Relaxed point defects in Mg2ZnO3 (P-3m1)

Each is one defect in a periodic cell, named by the atoms that it adds and removes. Nearby atoms may have rearranged, and its site needn't be the most stable one. Unless it was free, the lattice is the bulk crystal's, which may come from another functional.

Al in place of one Mg atom (AlMg79O120Zn40, charge +1), relaxed in r2SCAN:
240
Lattice="-5.9825 10.3619 -7.3067 -5.9825 10.3619 7.3067 7.4781 12.9524 0" pbc="T T T"
Zn -2.984 15.547 -7.305
Zn 0 20.72 -7.303
Zn 1.495 23.31 -7.306
O -3.003 13.811 -6.039
O -4.502 16.386 -6.048
O -1.501 16.407 -6.04
O -2.991 18.997 -6.044
O -0.001 19.004 -6.038
O -1.486 21.611 -6.045
O 1.495 21.601 -6.036
O -4.595 11.289 -5.939
O -5.982 13.691 -5.938
O 0.109 24.24 -5.937
Mg -4.483 9.5 -4.861
Mg -2.99 12.086 -4.862
Mg -7.475 14.682 -4.86
Mg -4.488 14.683 -4.861
Mg -1.498 14.679 -4.862
Mg -5.981 17.269 -4.859
Mg -2.992 17.269 -4.861
Mg 0 17.271 -4.857
Mg -4.486 19.861 -4.862
Mg -1.496 19.863 -4.86
Mg 1.496 19.864 -4.858
Mg -2.991 22.45 -4.857
Mg -0.004 22.451 -4.859
Mg -1.496 25.038 -4.859
Al -5.982 12.089 -4.837
O -1.502 7.775 -3.656
O -2.999 10.366 -3.652
O -0.007 10.366 -3.657
O -5.982 10.469 -3.703
O -7.384 12.899 -3.703
O -4.579 12.9 -3.705
O -1.516 12.954 -3.652
O 1.489 12.954 -3.653
O -5.982 15.534 -3.651
O -3 15.527 -3.651
O -7.476 18.126 -3.655
O -4.484 18.128 -3.656
O -1.495 18.134 -3.651
O -5.979 20.722 -3.654
O -2.985 20.725 -3.654
O -4.481 23.317 -3.652
O -2.99 5.184 -3.644
O -4.496 7.789 -3.649
O -8.962 15.526 -3.648
O -0.003 15.542 -3.648
O 2.994 15.542 -3.643
O 1.497 18.138 -3.646
O 0.01 20.74 -3.649
O -1.488 23.318 -3.649
O -2.97 25.905 -3.648
Mg -1.496 6.049 -2.443
Mg -2.991 8.637 -2.441
Mg -0.002 8.639 -2.447
Mg -4.48 11.223 -2.423
Mg -1.498 11.226 -2.443
Mg 1.491 11.226 -2.447
Mg -5.982 13.823 -2.423
Mg -2.978 13.824 -2.429
Mg 0.001 13.817 -2.44
Mg 2.987 13.814 -2.443
Mg -7.475 16.405 -2.441
Mg -4.486 16.406 -2.441
Mg -1.493 16.408 -2.439
Mg 1.496 16.406 -2.438
Mg 4.488 16.406 -2.437
Mg -5.977 18.994 -2.445
Mg -2.988 18.996 -2.442
Mg 0.002 18.995 -2.438
Mg 2.993 18.996 -2.437
Mg -4.484 21.586 -2.442
Mg -1.495 21.588 -2.439
Mg 1.496 21.574 -2.427
Mg -2.99 24.177 -2.439
Mg -0.006 24.174 -2.422
Mg -1.507 26.775 -2.426
O -2.99 6.909 -1.257
O -0.002 6.917 -1.266
O -4.496 9.502 -1.271
O -1.502 9.504 -1.261
O 1.491 9.501 -1.263
O -5.982 12.088 -1.258
O -2.999 12.096 -1.273
O -0.006 12.09 -1.262
O 2.983 12.086 -1.264
O -7.479 14.67 -1.271
O -4.484 14.668 -1.273
O -1.493 14.68 -1.257
O 1.5 14.678 -1.255
O -8.972 17.27 -1.258
O -5.98 17.262 -1.261
O -2.989 17.265 -1.261
O 0.004 17.27 -1.256
O 2.998 17.267 -1.255
O -7.47 19.855 -1.266
O -4.483 19.858 -1.263
O -1.49 19.862 -1.26
O 1.499 19.858 -1.255
O -5.983 22.449 -1.259
O -2.986 22.453 -1.259
O 0.011 22.454 -1.271
O -4.484 25.044 -1.258
O -1.487 25.049 -1.27
O -2.992 27.635 -1.254
O -1.481 4.316 -1.238
O 4.496 14.668 -1.238
Zn 0.003 5.21 -0.013
Zn -4.487 7.77 0.006
Zn -1.496 7.777 -0.001
Zn 1.496 7.778 -0.002
Zn 4.487 7.774 0.002
Zn -5.984 10.362 0.01
Zn -2.99 10.362 0.004
Zn -0.001 10.363 -0.001
Zn 2.985 10.359 -0.001
Zn 4.462 12.936 -0.012
Zn -7.479 12.952 0.01
Zn -4.487 12.952 0.007
Zn -1.494 12.954 0.004
Zn 1.489 12.952 0.001
Zn -8.975 15.544 0.006
Zn -5.981 15.543 0.004
Zn -2.988 15.545 0.004
Zn 0.001 15.546 0.005
Zn 2.988 15.546 0.006
Zn 5.98 15.544 0.002
Zn -7.473 18.13 -0.002
Zn -4.484 18.132 0
Zn -1.494 18.135 0.004
Zn 1.495 18.134 0.006
Zn 4.482 18.134 0.006
Zn -8.95 20.711 -0.017
Zn -5.976 20.721 -0.002
Zn -2.99 20.723 0.002
Zn -0.001 20.722 0.007
Zn -7.472 23.32 0.001
Zn -4.486 23.316 0.002
Zn -1.497 23.314 0.007
Zn -5.98 25.909 0.004
Zn -2.993 25.906 0.007
Zn -4.488 28.497 0.006
Zn -2.993 31.081 0.005
O -1.479 6.023 1.26
O -2.989 8.629 1.263
O 0.001 8.63 1.261
O -4.485 11.224 1.265
O -1.496 11.226 1.262
O 1.5 11.227 1.261
O -5.983 13.818 1.265
O -2.99 13.815 1.264
O 0.008 13.816 1.267
O 3.019 13.812 1.262
O -7.482 16.41 1.262
O -4.488 16.404 1.261
O -1.493 16.406 1.267
O 1.503 16.403 1.27
O 4.5 16.399 1.272
O -8.985 19.022 1.259
O -5.988 18.998 1.26
O -2.991 18.997 1.262
O 0.004 18.997 1.268
O 2.999 18.994 1.27
O -7.506 21.585 1.257
O -4.494 21.589 1.261
O -1.494 21.588 1.263
O 1.498 21.587 1.266
O -5.988 24.177 1.265
O -2.991 24.18 1.264
O -0.001 24.177 1.266
O -4.488 26.771 1.268
O -1.496 26.77 1.266
O -2.991 29.366 1.27
Mg -2.987 6.905 2.448
Mg -4.484 9.497 2.449
Mg -1.493 9.498 2.445
Mg -5.982 12.089 2.45
Mg -2.989 12.089 2.448
Mg 0.002 12.089 2.447
Mg -7.478 14.682 2.449
Mg -4.486 14.68 2.448
Mg -1.493 14.679 2.449
Mg 1.5 14.679 2.448
Mg -8.975 17.274 2.447
Mg -5.982 17.271 2.444
Mg -2.99 17.27 2.447
Mg 0.002 17.27 2.45
Mg 2.995 17.268 2.448
Mg -7.479 19.862 2.446
Mg -4.488 19.861 2.443
Mg -1.495 19.86 2.447
Mg -5.987 22.451 2.443
Mg -2.994 22.451 2.445
Mg -0.001 22.45 2.45
Mg -4.489 25.043 2.448
Mg -1.497 25.042 2.45
Mg 1.497 19.86 2.451
Mg -2.992 27.633 2.451
O -4.483 7.771 3.662
O -5.982 10.361 3.664
O -2.99 10.361 3.659
O -7.478 12.953 3.664
O -4.486 12.952 3.664
O -1.496 12.951 3.66
O -5.984 15.543 3.659
O -2.993 15.541 3.661
O 0.005 15.543 3.659
O -4.489 18.135 3.652
O -1.495 18.134 3.658
O 1.501 18.133 3.661
O -2.993 20.724 3.653
O 0.001 20.728 3.663
O -1.496 23.315 3.661
Mg -2.986 8.632 4.863
Mg -4.487 11.226 4.865
Mg -1.49 11.223 4.862
Mg -5.982 13.815 4.866
Mg -2.991 13.816 4.867
Mg 0.002 13.816 4.866
Mg -4.487 16.411 4.861
Mg -1.495 16.408 4.866
Mg 1.495 16.408 4.869
Mg -2.993 18.998 4.862
Mg 0 18.997 4.867
Mg 2.991 18.998 4.869
Mg -1.5 21.586 4.863
Mg 1.496 21.588 4.868
Mg 0.001 24.178 4.867
O -1.499 14.677 6.049
O -2.995 17.27 6.049
O -4.481 9.511 6.066
O -5.982 12.088 6.064
O -2.999 12.078 6.065
O -4.5 14.678 6.066
O 0 17.272 6.052
O -1.497 19.865 6.05
O 1.496 19.868 6.052
O -0.005 22.464 6.068
Zn -4.482 12.955 7.306

Al in place of one Mg atom (AlMg31O48Zn16, charge +1), loosely relaxed in HSE06:
96
Lattice="8.9737 5.181 0 1.4956 7.7714 -7.3067 1.4956 7.7714 7.3067" pbc="T T T"
O 7.483 11.244 -6.058
O 2.886 8.694 -5.949
Mg 2.997 6.906 -4.87
Mg 4.488 9.494 -4.868
Mg 7.477 9.5 -4.869
Mg 5.98 12.086 -4.869
Mg 8.969 12.087 -4.871
Al 10.47 14.681 -4.856
O 2.98 5.191 -3.657
O 4.486 7.772 -3.654
O 7.476 7.774 -3.655
O 2.899 10.306 -3.713
O 5.971 10.361 -3.656
O 8.98 10.375 -3.657
O 4.481 12.94 -3.656
O 7.48 12.952 -3.661
O 10.471 13.063 -3.718
O 9.07 15.488 -3.717
Mg 7.479 11.228 -2.45
Mg 1.496 6.035 -2.441
Mg 4.483 6.042 -2.449
Mg 3 8.63 -2.431
Mg 5.984 8.632 -2.444
Mg 8.972 8.63 -2.447
Mg 4.499 11.231 -2.435
Mg 5.987 13.813 -2.449
Mg 8.971 13.814 -2.437
Mg 10.47 16.412 -2.433
O 4.471 4.307 -1.274
O 2.981 6.907 -1.275
O 8.969 6.904 -1.252
O 4.484 9.502 -1.276
O 2.994 12.083 -1.277
O 5.991 12.092 -1.261
O 8.986 12.099 -1.286
O 7.493 14.683 -1.284
O 10.474 14.68 -1.265
O 8.97 17.26 -1.275
O 1.478 4.312 -1.248
O 5.985 6.896 -1.247
O 7.49 9.498 -1.249
O 4.493 14.688 -1.249
Zn 1.497 2.59 -0.006
Zn 2.99 5.177 -0.005
Zn 5.955 5.165 -0.027
Zn 1.498 7.776 -0.002
Zn 4.486 7.773 -0.002
Zn 7.476 7.772 -0.007
Zn 2.992 10.361 0
Zn 5.98 10.361 -0.003
Zn 8.974 10.393 -0.026
Zn 4.486 12.949 -0.003
Zn 7.482 12.954 -0.006
Zn 6.008 15.525 -0.024
Zn 8.98 15.54 -0.002
Zn 10.471 18.129 -0.002
O 2.987 3.449 1.26
O 1.487 6.024 1.252
O 4.507 6.038 1.25
O 2.995 8.628 1.256
O 5.991 8.631 1.258
O 4.492 11.226 1.257
O 7.495 11.21 1.25
O 2.993 13.824 1.258
O 5.979 13.835 1.251
O 8.972 13.813 1.254
O 7.457 16.407 1.251
O 10.466 16.41 1.257
O 7.585 6.104 1.357
O 8.975 8.512 1.356
Mg 1.494 4.318 2.438
Mg 2.994 6.904 2.438
Mg 5.981 6.903 2.435
Mg 4.488 9.495 2.437
Mg 7.482 9.5 2.436
Mg 2.992 12.09 2.437
Mg 5.983 12.088 2.438
Mg 8.975 12.088 2.443
Mg 7.48 14.678 2.442
Mg 10.47 14.678 2.439
O 5.987 10.345 3.65
O 7.474 12.949 3.649
O 1.498 7.767 3.651
O 4.503 7.768 3.651
O 2.992 10.361 3.652
O 8.975 10.358 3.653
Mg 1.495 6.046 4.862
Mg 2.987 8.634 4.859
Mg 5.976 8.638 4.867
Mg 4.48 11.22 4.86
Mg 7.476 11.221 4.857
Mg 8.974 13.814 4.86
O 4.474 9.484 6.059
O 8.965 12.094 6.061
Zn 1.495 7.767 7.299
Zn 5.98 10.361 7.301

Al in place of one Mg atom (AlMg31O48Zn16, atomic moments summing to 0.6 μB), loosely relaxed in HSE06:
96
Lattice="8.9737 5.181 0 1.4956 7.7714 -7.3067 1.4956 7.7714 7.3067" pbc="T T T"
O 7.481 11.243 -6.05
O 2.882 8.698 -5.939
Mg 2.995 6.909 -4.871
Mg 4.488 9.493 -4.868
Mg 7.476 9.5 -4.868
Mg 5.98 12.086 -4.87
Mg 8.968 12.091 -4.873
Al 10.468 14.673 -4.85
O 2.98 5.192 -3.659
O 4.486 7.771 -3.654
O 7.478 7.774 -3.655
O 2.898 10.309 -3.712
O 5.97 10.362 -3.657
O 8.98 10.377 -3.658
O 4.483 12.94 -3.656
O 7.479 12.952 -3.661
O 10.471 13.056 -3.709
O 9.069 15.491 -3.713
Mg 4.484 6.042 -2.45
Mg 7.479 11.228 -2.451
Mg 1.498 6.033 -2.44
Mg 3 8.631 -2.432
Mg 5.985 8.633 -2.445
Mg 8.972 8.633 -2.447
Mg 4.498 11.23 -2.437
Mg 5.987 13.813 -2.449
Mg 8.973 13.814 -2.437
Mg 10.472 16.413 -2.43
O 1.482 4.312 -1.257
O 4.474 4.307 -1.282
O 2.984 6.907 -1.283
O 5.985 6.899 -1.258
O 8.972 6.905 -1.262
O 4.486 9.503 -1.283
O 7.489 9.499 -1.259
O 2.997 12.083 -1.283
O 5.992 12.091 -1.269
O 8.987 12.098 -1.292
O 4.494 14.685 -1.259
O 7.495 14.683 -1.292
O 10.475 14.68 -1.27
O 8.971 17.26 -1.283
Zn 1.497 2.59 -0.007
Zn 2.989 5.177 -0.005
Zn 5.955 5.165 -0.029
Zn 1.5 7.776 -0.001
Zn 4.487 7.772 -0.002
Zn 7.475 7.772 -0.008
Zn 2.992 10.361 0
Zn 5.981 10.36 -0.002
Zn 8.973 10.391 -0.025
Zn 4.486 12.95 -0.002
Zn 7.481 12.953 -0.005
Zn 6.009 15.525 -0.026
Zn 8.981 15.541 -0.002
Zn 10.471 18.13 -0.002
O 2.983 3.448 1.268
O 1.484 6.027 1.258
O 4.503 6.039 1.258
O 2.993 8.628 1.264
O 5.99 8.63 1.266
O 4.49 11.226 1.264
O 7.492 11.212 1.258
O 2.991 13.824 1.266
O 5.977 13.835 1.259
O 8.97 13.813 1.261
O 7.457 16.406 1.259
O 10.465 16.41 1.264
O 7.585 6.107 1.364
O 8.973 8.505 1.372
Mg 1.494 4.321 2.438
Mg 2.992 6.904 2.439
Mg 5.983 6.901 2.434
Mg 4.488 9.496 2.438
Mg 7.481 9.502 2.436
Mg 2.99 12.089 2.437
Mg 5.982 12.087 2.437
Mg 8.975 12.089 2.443
Mg 7.48 14.679 2.442
Mg 10.469 14.678 2.439
O 4.504 7.767 3.649
O 5.986 10.346 3.649
O 7.474 12.948 3.647
O 1.498 7.768 3.653
O 2.991 10.361 3.653
O 8.974 10.357 3.652
Mg 1.496 6.044 4.861
Mg 2.99 8.632 4.859
Mg 5.977 8.638 4.865
Mg 4.481 11.222 4.859
Mg 7.476 11.221 4.856
Mg 8.972 13.814 4.86
O 4.478 9.486 6.049
O 8.969 12.092 6.049
Zn 1.496 7.767 7.299
Zn 5.979 10.36 7.302
